Relaxed structures: Pm-3m SrTiO3(110) on F-43m ScPtSb(110)

4 cells of SrTiO3(110) on 3 of ScPtSb(110), with [001] along [1-1-2]; the film is strained by −0.5% and −0.5% in the plane and +0.4% along its normal. The learned potential PET-MAD placed the film on the substrate, for up to three pairs of terminations. DFT then relaxed up to 6 Å on each side of the interface, with the rest of the substrate held and the rest of the film rigid, and the same atoms of each slab alone.

The interface (84 O, 30 Pt, 30 Sb, 30 Sc, 28 Sr and 28 Ti atoms), relaxed in r2SCAN+rVV10:
230
Lattice="4.482 6.3384 0 -8.9639 6.3384 0 0 0 56" pbc="T T F"
Sb -6.72 6.236 7.567
Sb -2.238 6.236 7.567
Sb 2.244 6.236 7.567
Sc -2.238 3.084 7.846
Sc -6.72 9.422 7.846
Sc -2.238 9.422 7.846
Pt 0.001 1.497 7.929
Pt -4.481 7.836 7.929
Pt 0.001 7.836 7.929
Sb -4.482 3.183 9.998
Sb 0 3.183 9.998
Pt -2.244 4.739 9.995
Pt 2.238 4.739 9.995
Sc -4.481 6.318 9.979
Sc 0.001 6.318 9.979
Sb -4.482 9.521 9.998
Pt -2.244 11.078 9.995
Sc -4.481 12.657 9.979
Pt 0 1.585 12.231
Sc -2.241 3.169 12.231
Sc 2.241 3.169 12.231
Sb -6.723 6.338 12.231
Sb -2.241 6.338 12.231
Sb 2.241 6.338 12.231
Pt -4.482 7.923 12.231
Pt 0 7.923 12.231
Sc -2.241 9.508 12.231
Sc 0 0 14.472
Sb -4.482 3.169 14.472
Sb 0 3.169 14.472
Pt -6.723 4.754 14.472
Pt -2.241 4.754 14.472
Pt 2.241 4.754 14.472
Sc -4.482 6.338 14.472
Sc 0 6.338 14.472
Sb -4.482 9.508 14.472
Pt 0 1.585 16.713
Sc -2.241 3.169 16.713
Sc 2.241 3.169 16.713
Sb -6.723 6.338 16.713
Sb -2.241 6.338 16.713
Sb 2.241 6.338 16.713
Pt -4.482 7.923 16.713
Pt 0 7.923 16.713
Sc -2.241 9.508 16.713
Sc 0 0 18.953
Sb -4.482 3.169 18.953
Sb 0 3.169 18.953
Pt -6.723 4.754 18.953
Pt -2.241 4.754 18.953
Pt 2.241 4.754 18.953
Sc -4.482 6.338 18.953
Sc 0 6.338 18.953
Sb -4.482 9.508 18.953
Pt 0 1.585 21.195
Sc -2.241 3.169 21.195
Sc 2.241 3.169 21.195
Sb -6.723 6.338 21.195
Sb -2.241 6.338 21.195
Sb 2.241 6.338 21.195
Pt -4.482 7.923 21.195
Pt 0 7.923 21.195
Sc -2.241 9.508 21.195
Sb -4.473 3.167 23.421
Pt -2.236 4.743 23.444
Pt 2.235 4.77 23.419
Sc -4.477 6.317 23.417
Sc -0.004 6.33 23.445
Sb -4.498 9.517 23.399
Pt -2.254 11.094 23.397
Sc -0.017 0.021 23.46
Sb -0.004 3.163 23.455
Sb -6.768 6.349 25.614
Pt -4.497 7.878 25.577
Pt 0.011 7.899 25.633
Sc -2.247 9.423 25.563
Sc -2.235 3.162 25.744
Sc 2.233 3.166 25.657
Sb -2.265 6.317 25.724
Sb 2.289 6.371 25.674
Pt 0.013 1.606 25.753
Pt -2.255 10.923 27.645
Pt 2.219 4.688 27.689
Sb -4.488 9.54 27.817
Pt -2.189 4.662 27.852
Sc 0.074 6.404 27.926
Sb -0.05 9.507 27.913
Sc -4.786 6.496 28.001
Sb 0.059 3.203 28.058
Sc -8.313 6.596 28.446
O -6.347 7.246 29.12
O 3.435 5.901 29.323
O -3.84 5.95 29.65
O 0.925 7.019 29.616
O -8.095 6.479 30.696
O -1.454 6.59 30.662
Sr -1.509 1.734 30.782
Ti -2.637 4.995 30.807
Ti -0.188 8.013 30.764
Ti -6.916 8.055 30.794
O -5.961 9.702 30.8
Ti -4.908 11.314 30.818
O -3.576 3.344 30.883
Sr -5.874 4.943 30.86
Sr 0.86 4.914 30.909
Sr -3.588 8.108 30.871
O -1.277 4.175 31.957
O -5.791 7.27 31.999
O -1.474 8.951 31.964
O -3.641 10.493 32.017
O 0.806 2.462 32.054
O 3.035 5.777 32.096
O 0.741 7.324 32.24
O -3.55 5.686 32.265
O -1.462 1.792 33.482
Sr -3.665 3.344 33.54
Ti -0.309 3.34 33.498
O 0.877 4.901 33.516
O -5.899 4.958 33.487
Sr -8.152 6.527 33.546
O -3.66 8.117 33.496
Ti -2.529 9.696 33.5
Ti -4.757 6.517 33.599
Sr -1.409 6.518 33.551
Ti 1.921 6.532 33.607
Sr -5.899 9.689 33.58
O -1.454 4.182 34.814
O -5.932 7.347 34.843
O -1.381 8.886 34.822
O 0.798 2.552 34.875
O 3.099 5.742 34.878
O 0.844 7.278 34.949
O -3.657 10.486 34.856
O -3.705 5.768 34.958
Sr -1.418 1.771 36.298
O -3.659 3.355 36.298
Sr -5.9 4.94 36.298
Ti -2.539 4.94 36.298
Sr 0.823 4.94 36.298
O -8.141 6.525 36.298
O -1.418 6.525 36.298
Ti -7.021 8.109 36.298
Sr -3.659 8.109 36.298
Ti -0.298 8.109 36.298
O -5.9 9.694 36.298
Ti -4.78 11.278 36.298
O 0.823 2.563 37.684
O -1.418 4.148 37.684
O -3.659 5.732 37.684
O 3.064 5.732 37.684
O -5.9 7.317 37.684
O 0.823 7.317 37.684
O -1.418 8.902 37.684
O -3.659 10.486 37.684
O -1.418 1.771 39.07
Sr -3.659 3.355 39.07
Ti -0.298 3.355 39.07
O -5.9 4.94 39.07
O 0.823 4.94 39.07
Sr -8.141 6.525 39.07
Ti -4.78 6.525 39.07
Sr -1.418 6.525 39.07
Ti 1.943 6.525 39.07
O -3.659 8.109 39.07
Sr -5.9 9.694 39.07
Ti -2.539 9.694 39.07
O 0.823 2.563 40.455
O -1.418 4.148 40.455
O -3.659 5.732 40.455
O 3.064 5.732 40.455
O -5.9 7.317 40.455
O 0.823 7.317 40.455
O -1.418 8.902 40.455
O -3.659 10.486 40.455
Sr -1.418 1.771 41.841
O -3.659 3.355 41.841
Sr -5.9 4.94 41.841
Ti -2.539 4.94 41.841
Sr 0.823 4.94 41.841
O -8.141 6.525 41.841
O -1.418 6.525 41.841
Ti -7.021 8.109 41.841
Sr -3.659 8.109 41.841
Ti -0.298 8.109 41.841
O -5.9 9.694 41.841
Ti -4.78 11.278 41.841
O 0.823 2.563 43.227
O -1.418 4.148 43.227
O -3.659 5.732 43.227
O 3.064 5.732 43.227
O -5.9 7.317 43.227
O 0.823 7.317 43.227
O -1.418 8.902 43.227
O -3.659 10.486 43.227
O -1.405 1.762 44.611
Sr -3.681 3.375 44.577
Ti -0.347 3.394 44.623
O -5.887 4.931 44.611
O 0.836 4.931 44.611
Sr -8.164 6.545 44.577
Sr -1.44 6.545 44.577
Ti -4.829 6.563 44.623
Ti 1.894 6.563 44.623
O -3.646 8.1 44.611
Sr -5.923 9.714 44.577
Ti -2.588 9.733 44.623
O 0.958 2.47 45.862
O -3.524 5.639 45.862
O 3.199 5.639 45.862
O -1.283 8.808 45.862
O -1.29 4.057 46.102
O -5.772 7.226 46.102
O 0.951 7.226 46.102
O -3.531 10.395 46.102
Sr -1.483 1.82 47.352
Sr -5.965 4.989 47.352
Sr 0.758 4.989 47.352
Ti -2.76 5.102 47.415
Sr -3.724 8.159 47.352
Ti -7.242 8.271 47.415
Ti -0.519 8.271 47.415
Ti -5.001 11.441 47.415
O -3.528 3.264 47.548
O -8.009 6.433 47.548
O -1.286 6.433 47.548
O -5.769 9.602 47.548
O 0.572 2.742 48.445
O -3.91 5.911 48.445
O 2.813 5.911 48.445
O -1.669 9.08 48.445

The strained slab of Pm-3m SrTiO3(110) alone (84 O, 28 Sr and 28 Ti atoms), relaxed in r2SCAN+rVV10:
140
Lattice="4.482 6.3384 0 -8.9639 6.3384 0 0 0 32" pbc="T T F"
O 0.602 2.712 6.644
O -3.881 5.881 6.644
O 2.843 5.881 6.644
O -1.639 9.05 6.644
O -3.513 3.244 7.548
O -7.995 6.413 7.548
O -1.272 6.413 7.549
O -5.754 9.583 7.55
Sr -1.458 1.791 7.702
Sr -5.94 4.96 7.702
Sr 0.783 4.96 7.701
Ti -2.734 5.07 7.675
Sr -3.699 8.129 7.701
Ti -7.216 8.239 7.675
Ti -0.493 8.239 7.675
Ti -4.975 11.409 7.675
O -1.259 4.027 8.934
O -5.74 7.197 8.934
O 0.982 7.196 8.934
O -3.5 10.365 8.934
O 0.986 2.438 9.233
O -3.495 5.608 9.233
O 3.228 5.608 9.233
O -1.254 8.778 9.233
O -1.393 1.744 10.445
Ti -0.339 3.378 10.437
O -5.874 4.914 10.445
O 0.849 4.912 10.444
Ti -4.823 6.545 10.437
Ti 1.902 6.547 10.437
O -3.632 8.082 10.445
Ti -2.582 9.714 10.437
Sr -3.67 3.355 10.491
Sr -8.152 6.524 10.491
Sr -1.429 6.524 10.491
Sr -5.911 9.693 10.491
O -1.445 4.158 11.781
O -5.927 7.328 11.781
O 0.796 7.327 11.781
O -3.686 10.497 11.781
O 0.798 2.572 11.89
O -3.684 5.742 11.89
O 3.039 5.742 11.89
O -1.443 8.911 11.89
Sr -1.433 1.773 13.219
O -3.674 3.357 13.219
Sr -5.915 4.942 13.219
Ti -2.553 4.942 13.219
Sr 0.808 4.942 13.219
O -8.156 6.526 13.219
O -1.433 6.527 13.219
Ti -7.035 8.111 13.219
Sr -3.674 8.111 13.219
Ti -0.312 8.111 13.219
O -5.915 9.696 13.219
Ti -4.794 11.28 13.219
O 0.808 2.565 14.605
O -1.433 4.15 14.605
O -3.674 5.734 14.605
O 3.049 5.734 14.605
O -5.915 7.319 14.605
O 0.808 7.319 14.605
O -1.433 8.903 14.605
O -3.674 10.488 14.605
O -1.433 1.773 15.991
Sr -3.674 3.357 15.991
Ti -0.312 3.357 15.991
O -5.915 4.942 15.991
O 0.808 4.942 15.991
Sr -8.156 6.526 15.991
Ti -4.794 6.527 15.991
Sr -1.433 6.527 15.991
Ti 1.929 6.527 15.991
O -3.674 8.111 15.991
Sr -5.915 9.696 15.991
Ti -2.553 9.696 15.991
O 0.808 2.565 17.376
O -1.433 4.15 17.376
O -3.674 5.734 17.376
O 3.049 5.734 17.376
O -5.915 7.319 17.376
O 0.808 7.319 17.376
O -1.433 8.903 17.376
O -3.674 10.488 17.376
Sr -1.433 1.773 18.762
O -3.674 3.357 18.762
Sr -5.915 4.942 18.762
Ti -2.553 4.942 18.762
Sr 0.808 4.942 18.762
O -8.156 6.526 18.762
O -1.433 6.527 18.762
Ti -7.035 8.111 18.762
Sr -3.674 8.111 18.762
Ti -0.312 8.111 18.762
O -5.915 9.696 18.762
Ti -4.794 11.28 18.762
O 0.808 2.565 20.148
O -1.433 4.15 20.148
O -3.674 5.734 20.148
O 3.049 5.734 20.148
O -5.915 7.319 20.148
O 0.808 7.319 20.148
O -1.433 8.903 20.148
O -3.674 10.488 20.148
O -1.419 1.764 21.532
Sr -3.696 3.377 21.498
Ti -0.362 3.396 21.544
O -5.901 4.933 21.532
O 0.822 4.933 21.532
Sr -8.178 6.546 21.498
Sr -1.455 6.546 21.498
Ti -4.843 6.565 21.544
Ti 1.879 6.565 21.544
O -3.66 8.102 21.532
Sr -5.937 9.716 21.498
Ti -2.602 9.735 21.544
O 0.944 2.471 22.783
O -3.538 5.641 22.783
O 3.184 5.641 22.783
O -1.297 8.81 22.783
O -1.304 4.059 23.023
O -5.786 7.228 23.023
O 0.936 7.228 23.023
O -3.545 10.397 23.023
Sr -1.498 1.822 24.273
Sr -5.98 4.991 24.273
Sr 0.743 4.991 24.273
Ti -2.774 5.104 24.336
Sr -3.739 8.161 24.273
Ti -7.256 8.273 24.336
Ti -0.533 8.273 24.336
Ti -5.015 11.443 24.336
O -3.542 3.266 24.469
O -8.024 6.435 24.469
O -1.301 6.435 24.469
O -5.783 9.604 24.469
O 0.557 2.744 25.366
O -3.924 5.913 25.366
O 2.798 5.913 25.366
O -1.683 9.082 25.366
